Relaxed structures from a DFT study of these cases:
- HfCl4 adsorbed on a full inhibitor layer of pivalic acid (bound by tBuCOOH → C5H9O2* + ½ H2; 3.4 per nm²) on bare Cu(111)
- the reaction [C5H9O2]* + HfCl4 → Cl* + [C5H9O2]HfCl3* at a full inhibitor layer of pivalic acid (bound by tBuCOOH → C5H9O2* + ½ H2; 3.4 per nm²) on bare Cu(111)
- the reaction HfCl4 → HfCl3* + Cl* at a full inhibitor layer of pivalic acid (bound by tBuCOOH → C5H9O2* + ½ H2; 3.4 per nm²) on bare Cu(111)
- HfCl4 adsorbed on a full inhibitor layer of pivalic acid (bound by tBuCOOH → C5H9O2* + ½ H2; 3.4 per nm²), less one molecule per cell, on bare Cu(111)
- the reaction HfCl4 → HfCl3* + Cl* at a full inhibitor layer of pivalic acid (bound by tBuCOOH → C5H9O2* + ½ H2; 3.4 per nm²), less one molecule per cell, on bare Cu(111)

They can include metastable forms and reference structures, such as a clean host or a free molecule. Learned potentials proposed many of the starting structures, and made any amorphous part.

A slab (C20Cl4Cu108H36HfO8), relaxed in r2SCAN+rVV10 with the first 54 atoms held:
177
Lattice="13.0813 0 0 -6.5407 11.3288 0 0 0 25" pbc="T T F"
Cu 2.907 0 6
Cu 7.267 0 6
Cu 11.628 0 6
Cu 0.727 1.259 6
Cu 5.087 1.259 6
Cu 9.448 1.259 6
Cu -1.454 2.518 6
Cu 2.907 2.518 6
Cu 7.267 2.518 6
Cu 0.727 3.776 6
Cu 5.087 3.776 6
Cu 9.448 3.776 6
Cu -1.454 5.035 6
Cu 2.907 5.035 6
Cu 7.267 5.035 6
Cu -3.634 6.294 6
Cu 0.727 6.294 6
Cu 5.087 6.294 6
Cu -1.454 7.553 6
Cu 2.907 7.553 6
Cu 7.267 7.553 6
Cu -3.634 8.811 6
Cu 0.727 8.811 6
Cu 5.087 8.811 6
Cu -5.814 10.07 6
Cu -1.453 10.07 6
Cu 2.907 10.07 6
Cu 1.454 0 8.056
Cu 5.814 0 8.056
Cu 10.174 0 8.056
Cu -0.727 1.259 8.056
Cu 3.634 1.259 8.056
Cu 7.994 1.259 8.056
Cu 1.454 2.518 8.056
Cu 5.814 2.518 8.056
Cu 10.174 2.518 8.056
Cu -0.727 3.776 8.056
Cu 3.634 3.776 8.056
Cu 7.994 3.776 8.056
Cu -2.907 5.035 8.056
Cu 1.454 5.035 8.056
Cu 5.814 5.035 8.056
Cu -0.727 6.294 8.056
Cu 3.634 6.294 8.056
Cu 7.994 6.294 8.056
Cu -2.907 7.553 8.056
Cu 1.454 7.553 8.056
Cu 5.814 7.553 8.056
Cu -5.087 8.811 8.056
Cu -0.727 8.811 8.056
Cu 3.634 8.811 8.056
Cu -2.907 10.07 8.056
Cu 1.454 10.07 8.056
Cu 5.814 10.07 8.056
Cu 2.161 1.229 10.12
Cu 6.543 1.218 10.114
Cu 10.901 1.253 10.142
Cu 4.362 2.515 10.109
Cu 8.718 2.483 10.103
Cu 10.901 3.737 10.094
Cu 2.147 3.751 10.108
Cu 6.511 3.756 10.101
Cu 0 4.999 10.094
Cu 4.362 4.997 10.096
Cu 8.716 5.017 10.067
Cu -2.189 6.277 10.066
Cu 2.183 6.284 10.108
Cu 6.552 6.29 10.069
Cu 4.321 7.535 10.059
Cu 8.696 7.543 10.098
Cu 0.005 7.553 10.101
Cu -2.185 8.798 10.074
Cu 6.539 8.791 10.074
Cu -4.365 10.066 10.103
Cu 0.012 10.053 10.117
Cu 4.343 10.064 10.09
Cu -2.209 11.317 10.106
Cu 2.164 11.303 10.144
Cu 6.517 11.323 10.121
Cu -0.005 2.492 10.173
Cu 2.176 8.794 10.192
Cu 5.111 6.276 12.029
Cu 5.06 1.254 12.09
Cu 2.918 2.504 12.088
Cu 7.246 2.522 12.101
Cu 9.393 3.793 12.096
Cu 2.928 5.007 12.092
Cu 7.265 5.028 12.079
Cu -1.497 5.062 12.061
Cu 0.706 6.272 12.076
Cu 9.435 6.263 12.096
Cu -1.492 7.52 12.092
Cu 5.086 8.748 12.072
Cu -3.63 8.766 12.094
Cu -1.493 10.023 12.071
Cu 7.243 10.006 12.076
Cu 0.726 1.214 12.188
Cu 9.389 1.304 12.159
Cu 11.599 2.554 12.208
Cu 0.763 3.781 12.214
Cu 7.255 7.52 12.217
Cu 0.688 8.765 12.215
Cu 2.907 10.018 12.189
Cu -3.624 11.281 12.209
Cu 0.654 11.323 12.228
Cu 5.106 11.277 12.156
Cu 5.082 3.775 12.281
Cu 2.933 7.49 12.251
Cl 10.183 0.111 13.969
O 0.722 0.92 14.121
O -1.557 3.145 14.102
O 0.486 4.064 14.149
O 0.449 8.897 14.159
O 0.406 11.134 14.19
O -3.842 11.192 14.159
O 5.429 3.632 14.333
Hf 5.339 7.485 14.504
Cl 7.826 7.859 14.535
Cl 2.92 7.026 14.629
C 1.705 0.407 14.726
C -0.645 3.823 14.663
C 0.401 10.006 14.765
H -2.579 5.568 14.874
H -1.043 6.464 14.936
H 8.41 3.172 14.959
H 7.117 2 15.212
C 5.923 4.395 15.165
O 5.665 5.673 15.172
C -1.718 5.814 15.503
C 7.707 2.774 15.699
C -0.999 4.532 15.973
H 3.783 1.308 16.06
H 2.534 2.561 16.051
H 8.353 5.442 16.073
C 1.757 0.533 16.246
H 10.23 3.45 16.249
H 0.955 5.466 16.164
Cl 5.175 9.066 16.236
H 0.16 1.968 16.348
C 6.834 3.893 16.27
C 0.378 9.984 16.297
H -2.079 6.369 16.372
H 0.653 7.834 16.448
H 2.516 9.584 16.41
H -3.525 10.088 16.392
H -1.613 10.819 16.439
H 2.11 11.304 16.407
H 6.214 0.695 16.48
C 2.831 1.607 16.497
H 8.289 2.315 16.501
H -1.033 8.357 16.499
H 12.702 0.308 16.573
C 0.422 1.012 16.794
C -1.968 3.716 16.823
C 0.249 4.9 16.771
C 7.702 5.015 16.837
C -0.02 8.608 16.814
H -5.216 9.816 16.815
C 1.798 10.323 16.766
C -0.609 11.028 16.806
C -4.391 10.527 16.883
H 5.245 2.587 17.007
H 0.757 4.006 17.139
H -1.513 2.799 17.194
H 7.098 5.819 17.26
C 5.905 3.367 17.378
H 2.961 1.752 17.572
H 8.331 4.607 17.628
H -0.037 5.507 17.633
H -2.275 4.315 17.684
H 5.295 4.175 17.788
H 0.492 1.138 17.878
H 0.009 8.611 17.907
H 1.822 10.324 17.859
H -4.157 10.681 17.939
H -0.634 11.011 17.899
H 6.514 2.953 18.185

A slab (C20Cl4Cu108H36HfO8), relaxed in r2SCAN+rVV10 with the first 54 atoms held:
177
Lattice="13.0813 0 0 -6.5407 11.3288 0 0 0 25" pbc="T T F"
Cu 2.907 0 6
Cu 7.267 0 6
Cu 11.628 0 6
Cu 0.727 1.259 6
Cu 5.087 1.259 6
Cu 9.448 1.259 6
Cu -1.454 2.518 6
Cu 2.907 2.518 6
Cu 7.267 2.518 6
Cu 0.727 3.776 6
Cu 5.087 3.776 6
Cu 9.448 3.776 6
Cu -1.454 5.035 6
Cu 2.907 5.035 6
Cu 7.267 5.035 6
Cu -3.634 6.294 6
Cu 0.727 6.294 6
Cu 5.087 6.294 6
Cu -1.454 7.553 6
Cu 2.907 7.553 6
Cu 7.267 7.553 6
Cu -3.634 8.811 6
Cu 0.727 8.811 6
Cu 5.087 8.811 6
Cu -5.814 10.07 6
Cu -1.453 10.07 6
Cu 2.907 10.07 6
Cu 1.454 0 8.056
Cu 5.814 0 8.056
Cu 10.174 0 8.056
Cu -0.727 1.259 8.056
Cu 3.634 1.259 8.056
Cu 7.994 1.259 8.056
Cu 1.454 2.518 8.056
Cu 5.814 2.518 8.056
Cu 10.174 2.518 8.056
Cu -0.727 3.776 8.056
Cu 3.634 3.776 8.056
Cu 7.994 3.776 8.056
Cu -2.907 5.035 8.056
Cu 1.454 5.035 8.056
Cu 5.814 5.035 8.056
Cu -0.727 6.294 8.056
Cu 3.634 6.294 8.056
Cu 7.994 6.294 8.056
Cu -2.907 7.553 8.056
Cu 1.454 7.553 8.056
Cu 5.814 7.553 8.056
Cu -5.087 8.811 8.056
Cu -0.727 8.811 8.056
Cu 3.634 8.811 8.056
Cu -2.907 10.07 8.056
Cu 1.454 10.07 8.056
Cu 5.814 10.07 8.056
Cu 2.173 1.236 10.131
Cu 6.539 1.236 10.089
Cu 10.898 1.253 10.085
Cu 4.354 2.507 10.087
Cu 8.715 2.507 10.092
Cu 2.153 3.757 10.129
Cu 6.525 3.771 10.082
Cu 10.9 3.765 10.112
Cu 0.002 4.997 10.108
Cu 4.344 5.014 10.059
Cu 8.714 5.008 10.114
Cu -2.183 6.277 10.078
Cu 2.168 6.275 10.132
Cu 6.557 6.291 10.064
Cu 0.003 7.537 10.119
Cu 4.332 7.549 10.101
Cu 8.698 7.549 10.089
Cu -2.184 8.804 10.075
Cu 6.526 8.785 10.112
Cu 0.013 10.047 10.104
Cu 4.334 10.044 10.111
Cu -4.357 10.078 10.099
Cu -2.205 11.325 10.111
Cu 2.188 11.324 10.106
Cu 6.541 11.326 10.085
Cu 0.007 2.499 10.174
Cu 2.167 8.783 10.155
Cu 5.112 6.247 12.02
Cu 7.24 0.039 12.114
Cu 5.099 1.264 12.119
Cu 9.437 1.261 12.115
Cu -1.424 2.501 12.14
Cu 2.957 2.497 12.111
Cu 7.224 2.527 12.1
Cu -1.489 5.039 12.099
Cu 2.952 4.987 12.129
Cu 7.231 5.011 12.13
Cu 0.723 6.257 12.128
Cu 9.419 6.287 12.087
Cu -1.529 7.583 12.085
Cu -3.644 8.794 12.089
Cu 7.267 10.023 12.066
Cu -1.457 10.064 12.091
Cu 5.092 11.293 12.054
Cu 0.737 1.196 12.195
Cu 5.088 3.772 12.154
Cu 9.395 3.812 12.173
Cu 2.928 7.481 12.222
Cu 7.26 7.515 12.218
Cu 0.682 8.757 12.197
Cu 5.077 8.786 12.187
Cu 2.893 10.05 12.157
Cu -3.601 11.293 12.229
Cu 0.786 3.728 12.273
O -0.578 5.829 13.768
O 2.028 10.743 13.862
Cl 10.221 2.471 13.974
O 0.726 0.899 14.131
O 0.599 9.059 14.177
O -3.788 11.271 14.189
O 0.525 3.969 14.303
Hf 5.305 7.019 14.504
C -0.12 4.984 14.636
Cl 2.843 6.813 14.623
C 1.216 10.07 14.592
C 1.717 0.412 14.744
Cl 7.764 7.217 14.657
Cl 5.118 9.447 14.659
H 7.544 1.341 15.502
O 5.478 5.12 15.475
H -1.076 11.109 15.577
H -1.718 7.008 15.745
H -2.538 4.69 15.861
H -0.008 7.389 15.87
H 9.11 0.709 16.013
C 0.981 10.554 16.018
C -0.449 5.276 16.099
C 8.037 0.651 16.192
H 2.584 2.438 16.191
H -0.905 9.479 16.224
C 1.709 0.442 16.271
C -0.795 6.753 16.271
C -0.525 10.497 16.296
H 3.771 1.134 16.35
H 0.06 1.838 16.373
H -1.478 3.361 16.357
H -3.5 10.056 16.414
H 12.655 0.153 16.529
C -1.674 4.426 16.475
H -5.217 9.648 16.545
C 5.46 5.651 16.642
C 2.782 1.471 16.663
H 1.613 5.496 16.746
O 5.295 6.912 16.702
C 0.345 0.876 16.797
H 5.546 2.918 16.828
H 2.821 9.65 16.758
C -4.459 10.387 16.813
H 0.993 3.844 16.866
H 1.414 8.583 16.861
C 0.735 4.894 16.986
C 1.748 9.615 16.961
H 7.174 3.544 17.093
H 7.833 0.983 17.213
H -0.929 6.973 17.333
H -0.727 10.88 17.3
C 6.181 3.449 17.538
H -1.921 4.622 17.521
H 2.784 1.608 17.748
H 3.525 4.153 17.763
H 0.38 0.961 17.886
C 5.602 4.817 17.887
H -4.393 10.429 17.903
H 0.473 5.069 18.032
H 1.582 9.935 17.993
H 6.266 2.848 18.446
C 4.182 4.668 18.465
H 7.503 5.697 18.477
H 3.75 5.641 18.701
C 6.498 5.56 18.882
H 6.089 6.54 19.123
H 4.235 4.076 19.382
H 6.577 4.975 19.801

A slab (C20Cu108H36O8), relaxed in r2SCAN+rVV10 with the first 54 atoms held:
172
Lattice="13.0813 0 0 -6.5407 11.3288 0 0 0 25" pbc="T T F"
Cu 2.907 0 6
Cu 7.267 0 6
Cu 11.628 0 6
Cu 0.727 1.259 6
Cu 5.087 1.259 6
Cu 9.448 1.259 6
Cu -1.454 2.518 6
Cu 2.907 2.518 6
Cu 7.267 2.518 6
Cu 0.727 3.776 6
Cu 5.087 3.776 6
Cu 9.448 3.776 6
Cu -1.454 5.035 6
Cu 2.907 5.035 6
Cu 7.267 5.035 6
Cu -3.634 6.294 6
Cu 0.727 6.294 6
Cu 5.087 6.294 6
Cu -1.454 7.553 6
Cu 2.907 7.553 6
Cu 7.267 7.553 6
Cu -3.634 8.811 6
Cu 0.727 8.811 6
Cu 5.087 8.811 6
Cu -5.814 10.07 6
Cu -1.453 10.07 6
Cu 2.907 10.07 6
Cu 1.454 0 8.056
Cu 5.814 0 8.056
Cu 10.174 0 8.056
Cu -0.727 1.259 8.056
Cu 3.634 1.259 8.056
Cu 7.994 1.259 8.056
Cu 1.454 2.518 8.056
Cu 5.814 2.518 8.056
Cu 10.174 2.518 8.056
Cu -0.727 3.776 8.056
Cu 3.634 3.776 8.056
Cu 7.994 3.776 8.056
Cu -2.907 5.035 8.056
Cu 1.454 5.035 8.056
Cu 5.814 5.035 8.056
Cu -0.727 6.294 8.056
Cu 3.634 6.294 8.056
Cu 7.994 6.294 8.056
Cu -2.907 7.553 8.056
Cu 1.454 7.553 8.056
Cu 5.814 7.553 8.056
Cu -5.087 8.811 8.056
Cu -0.727 8.811 8.056
Cu 3.634 8.811 8.056
Cu -2.907 10.07 8.056
Cu 1.454 10.07 8.056
Cu 5.814 10.07 8.056
Cu 13.077 0 10.088
Cu 2.164 1.232 10.132
Cu 6.541 1.232 10.089
Cu 10.899 1.248 10.081
Cu 4.351 2.498 10.075
Cu 8.712 2.505 10.079
Cu 2.155 3.755 10.112
Cu 6.533 3.775 10.092
Cu 10.9 3.773 10.087
Cu -0.003 5.004 10.114
Cu 4.363 5.023 10.089
Cu 8.696 5.024 10.104
Cu -2.185 6.285 10.072
Cu 2.153 6.275 10.106
Cu 6.542 6.295 10.132
Cu 0.004 7.539 10.129
Cu 4.363 7.522 10.099
Cu 8.69 7.548 10.111
Cu -2.184 8.801 10.077
Cu 2.166 8.805 10.121
Cu 6.543 8.784 10.109
Cu 0.014 10.047 10.114
Cu -4.359 10.078 10.108
Cu 4.334 10.05 10.102
Cu -2.203 11.32 10.108
Cu 2.181 11.314 10.099
Cu 0.016 2.501 10.152
Cu 7.268 0.028 12.131
Cu 5.119 1.245 12.117
Cu 9.464 1.301 12.102
Cu 2.939 2.498 12.103
Cu 7.273 2.505 12.107
Cu 11.592 2.51 12.105
Cu 5.065 3.705 12.094
Cu 9.428 3.771 12.13
Cu -1.519 5.024 12.09
Cu 2.921 5.003 12.105
Cu 5.06 6.277 12.149
Cu 9.425 6.284 12.099
Cu 2.923 7.51 12.106
Cu -1.523 7.57 12.094
Cu -3.63 8.807 12.105
Cu 5.061 8.804 12.104
Cu 7.243 10.05 12.079
Cu -1.445 10.053 12.093
Cu 5.065 11.317 12.089
Cu 0.703 1.215 12.212
Cu 0.764 3.723 12.237
Cu 7.277 4.998 12.157
Cu 0.756 6.249 12.154
Cu 0.714 8.75 12.199
Cu 2.92 10.061 12.179
Cu -3.599 11.309 12.21
Cu 7.282 7.589 12.262
O 6.074 5.457 13.816
O -0.422 5.939 13.79
O 2.017 10.743 13.894
O 2.839 0.106 14.168
O 0.731 0.87 14.155
O 0.451 3.934 14.236
O 0.767 8.916 14.198
O 7.125 7.363 14.305
C -0.253 4.918 14.555
C 1.288 9.977 14.618
C 1.754 0.418 14.74
C 6.532 6.323 14.657
H 10.299 3.974 14.968
H -2.47 6.427 15.34
H -1.565 2.808 15.509
H -0.973 11.147 15.521
H 7.741 1.208 15.674
H 4.329 5.127 15.698
C -2.05 3.755 15.753
H 6.486 3.849 15.762
C -1.021 4.892 15.873
H -4.905 9.385 16.014
H -0.948 9.46 16.041
C 6.287 5.989 16.122
C -1.734 6.219 16.121
H 4.284 6.857 16.074
H -1.027 7.05 16.138
C 1.01 10.406 16.055
H 9.236 0.446 16.214
H 8.002 4.644 16.221
H -3.279 10.028 16.246
C -0.515 10.444 16.224
C 1.704 0.215 16.254
C 8.152 0.45 16.344
C 4.765 5.907 16.323
H 6.148 10.983 16.312
C 6.923 4.619 16.4
H 3.653 1.139 16.52
H -0.107 1.375 16.562
H 2.303 2.277 16.638
C -4.319 10.133 16.552
H 10.494 3.646 16.699
C 0.28 0.379 16.776
H 0.481 3.647 16.825
H 1.216 8.357 16.755
C 2.632 1.264 16.882
H 7.965 7.139 16.879
H 6.442 8.026 16.854
H 2.704 9.313 16.883
C -0.035 4.589 17.005
C 6.889 7.048 17.035
C 1.616 9.345 16.984
H 0.713 5.38 17.096
H -2.252 6.18 17.083
H -0.767 10.759 17.239
H 7.925 0.738 17.373
H 6.758 4.346 17.445
H 4.552 5.681 17.371
H -4.398 9.927 17.623
H 0.266 0.224 17.858
H 2.63 1.153 17.969
H -0.576 4.517 17.951
H 1.378 9.589 18.022
H 6.711 6.775 18.078
